Relaxed structures: Pm-3m Fe4N(111) on P63/mcm Nb5N6(0001)

1 cell of Fe4N(111) on 1 of Nb5N6(0001), with [1-10] along [11-20]; the film is strained by −3.0% and −3.0% in the plane and +3.3% along its normal. The learned potential PET-MAD placed the film on the substrate, for up to three pairs of terminations. DFT then relaxed up to 6 Å on each side of the interface, with the rest of the substrate held and the rest of the film rigid, and the same atoms of each slab alone.

The interface (24 Fe, 24 N and 15 Nb atoms), relaxed in r2SCAN+rVV10:
63
Lattice="5.1997 0 0 -2.5999 4.5031 0 0 0 43.2" pbc="T T F"
Nb 2.602 1.495 7.145
N 1.774 0.042 8.042
N 4.275 1.511 8.04
N 1.756 2.943 8.035
Nb 0.817 1.484 9.39
Nb -1.718 3.052 9.391
Nb 0.909 4.462 9.39
N 1.768 0.008 10.706
N 4.308 1.524 10.703
N 1.727 2.965 10.705
Nb 2.603 1.497 11.983
Nb 0 2.998 11.977
N 3.43 0 13.253
N 0.885 1.532 13.253
N -1.715 2.971 13.253
Nb 1.687 0 14.583
Nb -0.843 1.461 14.583
Nb 1.756 3.042 14.583
N 3.43 0 15.914
N 0.885 1.532 15.914
N -1.715 2.971 15.914
Nb 2.606 1.506 17.24
Nb 0.004 3 17.169
N 1.756 0.01 18.407
N 4.319 1.516 18.41
N 1.724 2.987 18.402
Nb 0.812 1.479 19.748
Nb -1.721 3.074 19.742
Nb 0.903 4.47 19.754
N 1.783 0.064 21.035
N 4.255 1.529 21.04
N 1.75 2.923 21.005
Nb 2.63 1.581 22.118
N 2.942 2.941 23.6
Fe 0.389 0.005 24.566
Fe -0.944 2.263 24.722
Fe 1.676 2.318 24.808
Fe 2.953 0.026 24.974
N 0.354 1.427 25.835
Fe 4.258 0.644 26.994
Fe 1.635 0.652 27.019
Fe 0.337 2.89 27.041
Fe 2.953 2.914 27.023
N 0.359 4.411 28.161
Fe 0.364 1.401 29.282
Fe 2.967 1.405 29.308
Fe -0.933 3.654 29.31
Fe 1.666 3.655 29.302
N 2.965 2.907 30.46
Fe -0.935 2.156 31.59
Fe 1.665 2.156 31.59
Fe -2.235 4.408 31.59
Fe 0.365 4.408 31.59
N 0.365 1.406 32.72
Fe 1.665 0.655 33.849
Fe 4.264 0.655 33.849
Fe 0.365 2.907 33.849
Fe 2.965 2.907 33.849
N 0.365 4.408 34.979
Fe 0.365 1.406 36.109
Fe 2.964 1.406 36.109
Fe -0.935 3.657 36.109
Fe 1.665 3.657 36.109

The strained slab of Pm-3m Fe4N(111) alone (24 Fe and 6 N atoms), relaxed in r2SCAN+rVV10:
30
Lattice="5.1997 0 0 -2.5999 4.5031 0 0 0 25.6" pbc="T T F"
N 2.983 2.998 6.56
Fe -0.952 2.263 7.621
Fe 1.705 2.263 7.617
Fe -2.224 4.469 7.616
Fe 0.387 4.497 7.957
N 0.378 1.498 8.76
Fe 4.289 0.75 9.94
Fe 1.672 0.751 9.939
Fe 0.381 2.987 9.941
Fe 2.98 2.997 9.931
N 0.38 4.498 11.081
Fe 0.378 1.498 12.198
Fe 2.977 1.499 12.215
Fe -0.924 3.749 12.216
Fe 1.681 3.747 12.216
N 2.982 2.996 13.365
Fe -0.918 2.246 14.495
Fe 1.682 2.246 14.495
Fe -2.218 4.497 14.495
Fe 0.382 4.497 14.495
N 0.382 1.495 15.624
Fe 1.682 0.745 16.754
Fe 4.282 0.745 16.754
Fe 0.382 2.996 16.754
Fe 2.982 2.996 16.754
N 0.382 4.497 17.884
Fe 0.382 1.495 19.013
Fe 2.982 1.495 19.013
Fe -0.918 3.747 19.013
Fe 1.682 3.747 19.013

The interface (24 Fe, 24 N and 15 Nb atoms), relaxed in r2SCAN+rVV10:
63
Lattice="5.1997 0 0 -2.5999 4.5031 0 0 0 43.2" pbc="T T F"
Nb 2.602 1.495 6.688
N 1.774 0.042 7.585
N 4.275 1.511 7.582
N 1.756 2.943 7.577
Nb 0.817 1.484 8.933
Nb -1.718 3.052 8.934
Nb 0.909 4.462 8.933
N 1.768 0.008 10.249
N 4.308 1.524 10.246
N 1.727 2.965 10.247
Nb 2.603 1.497 11.525
Nb 0 2.998 11.519
N 3.43 0 12.796
N 0.885 1.532 12.796
N -1.715 2.971 12.796
Nb 1.687 0 14.126
Nb -0.843 1.461 14.126
Nb 1.756 3.042 14.126
N 3.43 0 15.456
N 0.885 1.532 15.456
N -1.715 2.971 15.456
Nb -0.002 3.002 16.719
Nb 2.601 1.501 16.789
N 1.76 0.007 17.976
N 4.315 1.519 17.974
N 1.726 2.978 17.971
Nb 0.81 1.483 19.317
Nb -1.722 3.061 19.316
Nb 0.913 4.465 19.317
N 1.784 0.059 20.616
N 4.261 1.519 20.619
N 1.756 2.934 20.619
Nb 2.6 1.504 21.669
Fe -0.016 1.412 23.937
Fe 1.382 3.773 23.936
Fe -1.358 3.802 23.958
Fe 2.603 1.494 24.2
N 0.013 2.989 25.024
Fe -1.264 2.249 26.249
Fe 1.29 2.25 26.248
Fe 0.016 4.465 26.249
Fe -2.586 4.489 26.266
N 2.612 1.488 27.373
Fe 1.313 0.737 28.529
Fe 3.911 0.737 28.532
Fe 0.013 2.989 28.519
Fe 2.614 2.988 28.529
N -2.587 4.489 29.685
Fe 0.012 1.488 30.815
Fe 2.612 1.488 30.815
Fe -1.288 3.739 30.815
Fe 1.312 3.739 30.815
N 0.012 2.988 31.944
Fe -1.288 2.238 33.074
Fe 1.312 2.238 33.074
Fe -2.587 4.489 33.074
Fe 0.012 4.489 33.074
N 2.612 1.488 34.204
Fe 1.312 0.737 35.333
Fe 3.912 0.737 35.333
Fe 0.012 2.988 35.333
Fe 2.612 2.988 35.333
N -2.587 4.489 36.463

The strained slab of Pm-3m Fe4N(111) alone (24 Fe and 6 N atoms), relaxed in r2SCAN+rVV10:
30
Lattice="5.1997 0 0 -2.5999 4.5031 0 0 0 25.6" pbc="T T F"
Fe 0.002 1.386 6.555
Fe -1.382 3.792 6.575
Fe 1.393 3.796 6.558
Fe 2.604 1.49 6.658
N 0.01 2.987 7.581
Fe -1.275 2.242 8.798
Fe 1.297 2.244 8.792
Fe -2.59 4.488 8.85
Fe 0.012 4.472 8.8
N 2.609 1.487 9.934
Fe 1.309 0.738 11.081
Fe 3.907 0.738 11.084
Fe 0.008 2.989 11.059
Fe 2.608 2.988 11.081
N -2.591 4.49 12.235
Fe 0.009 1.488 13.365
Fe 2.609 1.488 13.365
Fe -1.291 3.739 13.365
Fe 1.309 3.739 13.365
N 0.009 2.989 14.495
Fe -1.291 2.239 15.624
Fe 1.309 2.239 15.624
Fe -2.591 4.49 15.624
Fe 0.009 4.49 15.624
N 2.609 1.488 16.754
Fe 1.309 0.738 17.884
Fe 3.909 0.738 17.884
Fe 0.009 2.989 17.884
Fe 2.609 2.989 17.884
N -2.591 4.49 19.013
